Relaxed surfaces of LiBO2 (Cmc21)

Miller indices refer to the conventional cell with roughly a = 3.2 Å, b = 10.7 Å, c = 4.3 Å. A slab's termination, or an adsorbate's site, needn't be the most stable one. Unless it was free, the lattice is the bulk crystal's, which may come from another functional.

A (110) slab (8 B, 8 Li and 16 O atoms), relaxed in r2SCAN:
32
Lattice="4.3546 0 0 0 5.5682 0 0 0 24.8444" pbc="T T F"
Li 3.478 3.547 7.323
O 0.962 3.862 7.341
O 2.792 5.318 7.433
B 1.393 5.094 7.471
O 0.614 0.665 7.675
B 3.582 0.826 7.817
O 3.141 1.975 8.309
Li 1.265 2.345 8.428
Li 3.43 2.394 10.199
O 0.956 2.771 10.334
B 1.386 3.984 10.635
O 2.781 4.191 10.666
O 0.603 5.095 10.935
B 3.565 5.285 11.019
O 3.132 0.901 11.42
Li 1.249 1.287 11.547
Li 3.426 1.381 13.297
O 0.955 1.766 13.425
B 1.387 2.951 13.826
O 2.78 3.141 13.91
O 0.603 4.045 14.179
B 3.563 4.252 14.209
O 3.133 5.465 14.511
Li 1.253 0.274 14.645
Li 3.442 0.323 16.417
O 0.964 0.693 16.535
B 1.404 1.842 17.028
O 2.791 2.003 17.169
O 0.615 2.918 17.411
B 3.57 3.142 17.374
O 3.139 4.374 17.503
Li 1.3 4.689 17.521

A (100) slab (14 B, 14 Li and 28 O atoms), relaxed in r2SCAN:
56
Lattice="4.3546 0 0 0 10.642 0 0 0 23.9036" pbc="T T F"
O 0.602 0.473 6.71
O 2.78 10.169 6.71
B 3.564 0.674 6.86
B 1.387 9.968 6.86
O 3.136 1.881 7.161
Li 1.289 2.187 7.232
Li 3.466 8.456 7.232
O 0.958 8.761 7.161
B 1.404 4.646 8.637
O 2.795 4.849 8.618
O 0.618 5.793 8.618
B 3.581 5.996 8.637
Li 3.438 2.979 8.679
O 0.968 3.395 8.677
O 3.146 7.247 8.677
Li 1.261 7.663 8.679
O 0.605 0.471 10.202
B 3.565 0.681 10.246
B 1.388 9.961 10.246
O 2.782 10.171 10.202
O 3.138 1.93 10.331
Li 1.253 2.341 10.323
Li 3.43 8.301 10.323
O 0.96 8.712 10.331
Li 3.428 2.974 11.952
O 0.96 3.391 11.952
B 1.391 4.643 11.952
O 2.785 4.849 11.952
O 0.608 5.793 11.952
B 3.569 5.999 11.952
O 3.137 7.251 11.952
Li 1.251 7.668 11.952
O 3.138 1.93 13.573
Li 1.253 2.341 13.58
Li 3.43 8.301 13.58
O 0.96 8.712 13.573
O 0.605 0.471 13.701
B 3.565 0.681 13.657
B 1.388 9.961 13.657
O 2.782 10.171 13.701
Li 3.438 2.979 15.225
O 0.968 3.395 15.227
O 3.146 7.247 15.227
Li 1.261 7.663 15.225
B 1.404 4.646 15.266
O 2.795 4.849 15.285
O 0.618 5.793 15.285
B 3.581 5.996 15.266
O 3.136 1.881 16.742
Li 1.289 2.187 16.672
Li 3.466 8.456 16.672
O 0.958 8.761 16.742
B 3.564 0.674 17.043
B 1.387 9.968 17.043
O 0.602 0.473 17.193
O 2.78 10.169 17.193
